Relaxed crystal structures

ZnS (P3m1), relaxed in r2SCAN:
{"group": "P3m1", "cell": {"a": 3.81, "c": 62.288}, "sites": [["Zn", "1a", 0, 0, 0], ["Zn", "1a", 0, 0, 0.1001], ["Zn", "1a", 0, 0, 0.2001], ["Zn", "1a", 0, 0, 0.3501], ["Zn", "1a", 0, 0, 0.5001], ["Zn", "1a", 0, 0, 0.6501], ["Zn", "1a", 0, 0, 0.8], ["Zn", "1b", "1/3", "2/3", 0.1501], ["Zn", "1b", "1/3", "2/3", 0.3], ["Zn", "1b", "1/3", "2/3", 0.4001], ["Zn", "1b", "1/3", "2/3", 0.6], ["Zn", "1b", "1/3", "2/3", 0.7001], ["Zn", "1b", "1/3", "2/3", 0.85], ["Zn", "1b", "1/3", "2/3", 0.9501], ["Zn", "1c", "2/3", "1/3", 0.05], ["Zn", "1c", "2/3", "1/3", 0.2501], ["Zn", "1c", "2/3", "1/3", 0.45], ["Zn", "1c", "2/3", "1/3", 0.5501], ["Zn", "1c", "2/3", "1/3", 0.7501], ["Zn", "1c", "2/3", "1/3", 0.9], ["S", "1a", 0, 0, 0.0626], ["S", "1a", 0, 0, 0.1627], ["S", "1a", 0, 0, 0.3125], ["S", "1a", 0, 0, 0.4625], ["S", "1a", 0, 0, 0.6126], ["S", "1a", 0, 0, 0.7626], ["S", "1a", 0, 0, 0.9625], ["S", "1b", "1/3", "2/3", 0.1126], ["S", "1b", "1/3", "2/3", 0.2626], ["S", "1b", "1/3", "2/3", 0.3626], ["S", "1b", "1/3", "2/3", 0.5626], ["S", "1b", "1/3", "2/3", 0.6627], ["S", "1b", "1/3", "2/3", 0.8125], ["S", "1b", "1/3", "2/3", 0.9126], ["S", "1c", "2/3", "1/3", 0.0125], ["S", "1c", "2/3", "1/3", 0.2126], ["S", "1c", "2/3", "1/3", 0.4126], ["S", "1c", "2/3", "1/3", 0.5126], ["S", "1c", "2/3", "1/3", 0.7126], ["S", "1c", "2/3", "1/3", 0.8625]]}

Zn3In2S6 (P2/m), relaxed in r2SCAN:
{"group": "P2/m", "cell": {"a": 6.676, "b": 3.857, "c": 18.849, "beta": 90.09}, "sites": [["In", "1a", 0, 0, 0], ["In", "1e", 0.5, 0.5, 0], ["S", "2m", 0.3335, 0, 0.0739], ["S", "2n", 0.8339, 0.5, 0.0741], ["Zn", "2m", 0.3289, 0, 0.1976], ["Zn", "2n", 0.8395, 0.5, 0.1974], ["S", "2m", 0.6673, 0, 0.2357], ["S", "2n", 0.1685, 0.5, 0.2387], ["In", "2m", 0.6621, 0, 0.3714], ["Zn", "2n", 0.1734, 0.5, 0.365], ["S", "2m", 0.3168, 0, 0.4107], ["S", "2n", 0.8518, 0.5, 0.4147]]}

PbZnS2 (Pnma), relaxed in r2SCAN:
{"group": "Pnma", "cell": {"a": 6.244, "b": 3.946, "c": 15.483}, "sites": [["Pb", "4c", 0.2123, 0.25, 0.0663], ["Zn", "4c", 0.731, 0.75, 0.1766], ["S", "4c", 0.6331, 0.25, 0.1022], ["S", "4c", 0.1076, 0.75, 0.1818]]}

ZnSnS2 (Pnma), relaxed in r2SCAN:
{"group": "Pnma", "cell": {"a": 6.137, "b": 3.878, "c": 15.394}, "sites": [["Sn", "4c", 0.1935, 0.25, 0.068], ["Zn", "4c", 0.7096, 0.75, 0.1757], ["S", "4c", 0.6033, 0.25, 0.103], ["S", "4c", 0.0953, 0.75, 0.179]]}

ZnSnS2 (Pnma), relaxed in r2SCAN:
{"group": "Pnma", "cell": {"a": 18.793, "b": 3.85, "c": 5.182}, "sites": [["Sn", "4c", 0.0663, 0.25, 0.1819], ["S", "4c", 0.0896, 0.75, 0.5054], ["Zn", "4c", 0.1983, 0.75, 0.7239], ["S", "4c", 0.1983, 0.25, 0.9816]]}

ZnGeS2 (Pnma), relaxed in r2SCAN:
{"group": "Pnma", "cell": {"a": 18.288, "b": 3.67, "c": 5.19}, "sites": [["Ge", "4c", 0.0704, 0.25, 0.187], ["S", "4c", 0.0899, 0.75, 0.4808], ["Zn", "4c", 0.1964, 0.75, 0.7208], ["S", "4c", 0.1943, 0.25, 0.9941]]}

Zn3RuS8 (R-3), relaxed in r2SCAN:
{"group": "R-3", "cell": {"a": 8.271, "c": 10.224}, "sites": [["Ru", "3a", 0, 0, 0], ["Zn", "9e", 0.5, 0, 0], ["S", "6c", 0, 0, 0.3991], ["S", "18f", 0.225, 0.9695, 0.8724]]}

Zn2SeS3 (P21), relaxed in r2SCAN:
{"group": "P2_1", "cell": {"a": 6.035, "b": 6.039, "c": 6.056, "beta": 89.96}, "sites": [["Zn", "2a", 0.0087, 0.0128, 0.7453], ["Zn", "2a", 0.5016, 0.5, 0.7353], ["Se", "2a", 0.3917, 0.4008, 0.1431], ["S", "2a", 0.605, 0.6108, 0.3551], ["S", "2a", 0.1002, 0.609, 0.649], ["S", "2a", 0.9024, 0.4083, 0.847]]}

ZnSnS2 (Pbca), relaxed in r2SCAN:
{"group": "Pbca", "cell": {"a": 19.868, "b": 6.451, "c": 6.173}, "sites": [["Sn", "8c", 0.0785, 0.4617, 0.1842], ["S", "8c", 0.0991, 0.4256, 0.5997], ["Zn", "8c", 0.2003, 0.5726, 0.7069], ["S", "8c", 0.2016, 0.584, 0.0858]]}

ZnSnS2 (Pbcn), relaxed in r2SCAN:
{"group": "Pbcn", "cell": {"a": 19.883, "b": 6.485, "c": 6.17}, "sites": [["Sn", "8d", 0.0791, 0.215, 0.9437], ["S", "8d", 0.0996, 0.1716, 0.3585], ["Zn", "8d", 0.2002, 0.3213, 0.4667], ["S", "8d", 0.202, 0.3368, 0.8457]]}

Zn2SnS3 (Pnma), relaxed in r2SCAN:
{"group": "Pnma", "cell": {"a": 21.967, "b": 3.853, "c": 6.182}, "sites": [["Sn", "4c", 0.0476, 0.25, 0.1944], ["S", "4c", 0.0719, 0.25, 0.602], ["Zn", "4c", 0.1238, 0.75, 0.7064], ["S", "4c", 0.1257, 0.75, 0.0927], ["Zn", "4c", 0.2259, 0.75, 0.2239], ["S", "4c", 0.2256, 0.75, 0.5988]]}
